Relaxed surfaces of Cu2CdSiTe4 (I-42m)

Miller indices refer to the conventional cell with roughly a = 6.1 Å, c = 11.8 Å. A slab's termination, or an adsorbate's site, needn't be the most stable one. Unless it was free, the lattice is the bulk crystal's, which may come from another functional.

A (001) slab (3 Cd, 6 Cu, 3 Si and 12 Te atoms), relaxed in r2SCAN+rVV10:
24
Lattice="6.1162 0 0 0 6.1162 0 0 0 32.0572" pbc="T T F"
Te 1.856 1.524 8.498
Cu 0 3.058 8.453
Te 4.26 4.592 8.498
Cd 0 0 10.063
Si 3.058 3.058 10.144
Te 4.489 1.658 11.724
Te 1.627 4.458 11.724
Cu 3.058 0 13.057
Cu 0 3.058 13.103
Te 1.413 1.402 14.439
Te 4.703 4.715 14.439
Si 0 0 16.029
Cd 3.058 3.058 16.029
Te 4.703 1.402 17.618
Te 1.413 4.715 17.618
Cu 3.058 0 19
Cu 0 3.058 18.954
Te 1.627 1.658 20.333
Te 4.489 4.458 20.333
Si 3.058 3.058 21.913
Cd 0 0 21.994
Te 4.26 1.524 23.559
Cu 0 3.058 23.605
Te 1.856 4.592 23.559

A (001) slab (3 Cd, 6 Cu, 3 Si and 12 Te atoms), relaxed in r2SCAN+rVV10 with the first 12 atoms held:
24
Lattice="6.1162 0 0 0 6.1162 0 0 0 30.7002" pbc="T T F"
Te 4.71 1.406 11.725
Te 1.406 4.71 11.725
Cu 3.058 0 13.082
Cu 0 3.058 13.082
Te 1.652 1.652 14.439
Te 4.464 4.464 14.439
Cd 0 0 16.029
Si 3.058 3.058 16.029
Te 4.464 1.652 17.618
Te 1.652 4.464 17.618
Cu 3.058 0 18.975
Cu 0 3.058 18.975
Cu 3.058 0 7.451
Cu 0 3.058 7.451
Te 1.507 1.507 8.403
Te 4.609 4.609 8.403
Si 0 0 10.075
Cd 3.058 3.058 10.221
Te 1.408 1.408 20.305
Te 4.708 4.708 20.305
Si 0 0 21.942
Cd 3.058 3.058 21.992
Te 4.739 1.377 23.491
Te 1.377 4.739 23.491

A (102) slab (5 Cd, 10 Cu, 5 Si and 20 Te atoms), relaxed in r2SCAN+rVV10:
40
Lattice="6.1162 0 0 0 16.9857 0 0 0 23.2043" pbc="T T F"
Te 1.771 2.389 6.907
Te 1.346 6.454 7.127
Te 1.447 10.577 7.285
Te 1.662 14.707 7.334
Cd 0.474 0.235 7.912
Cu 0.469 4.239 7.933
Si 0.341 8.523 8.004
Cu 0.334 12.692 8.045
Cu 2.694 2.047 9.251
Te 4.342 12.602 9.356
Si 3.005 14.773 9.445
Te 4.606 3.887 9.455
Cd 2.965 6.143 9.472
Cu 2.832 10.525 9.465
Te 4.557 8.573 9.583
Te 4.29 16.966 9.55
Te 1.315 2.005 11.435
Te 1.534 14.916 11.549
Cu 5.973 16.884 11.466
Si 5.963 4.088 11.602
Cd 6.058 12.581 11.602
Cu 5.973 8.278 11.738
Te 1.534 10.246 11.655
Te 1.315 6.172 11.77
Te 4.557 16.589 13.621
Cd 2.965 2.034 13.733
Te 4.606 4.29 13.75
Te 4.29 8.196 13.654
Cu 2.832 14.637 13.74
Si 3.005 10.39 13.759
Te 4.342 12.56 13.848
Cu 2.694 6.129 13.954
Cu 0.334 12.47 15.159
Si 0.341 16.639 15.2
Cu 0.469 3.938 15.271
Cd 0.474 7.941 15.292
Te 1.662 10.455 15.87
Te 1.447 14.585 15.919
Te 1.346 1.723 16.077
Te 1.771 5.787 16.297

A (103) slab (4 Cd, 8 Cu, 4 Si and 16 Te atoms), relaxed in r2SCAN+rVV10 with the first 12 atoms held:
32
Lattice="6.1162 0 0 -3.0581 10.9036 0 0 0 27.3518" pbc="T T F"
Cd 3.058 0.611 11.322
Te 4.71 2.86 11.766
Cu 3.058 4.776 12.148
Te -1.652 6.9 12.397
Si 3.058 8.942 12.974
Te 1.406 0.08 13.551
Cu 0 2.203 13.8
Te 1.652 4.12 14.182
Cd 0 6.369 14.627
Te 1.652 8.617 15.071
Cu 0 10.534 15.453
Te 4.464 1.753 15.702
Te 4.926 3.578 7.539
Te -1.057 8.069 7.973
Cu 3.169 2.096 8.283
Cd 3.644 5.86 8.698
Te 1.236 0.92 9.13
Cu -2.585 9.317 9.413
Si 0.073 3.141 9.69
Te 1.373 5.267 10.273
Cu -0.269 7.345 10.285
Te 1.563 9.168 10.919
Si 3.039 3.777 16.298
Te 4.423 5.861 16.829
Cu 2.948 7.924 17.178
Te -1.466 9.86 17.454
Cd 0.043 1.367 17.964
Cu 0.414 5.557 18.107
Te 1.8 3.49 18.471
Si 0.491 9.66 18.966
Te 1.524 7.47 19.276
Te 4.464 0.646 20.13
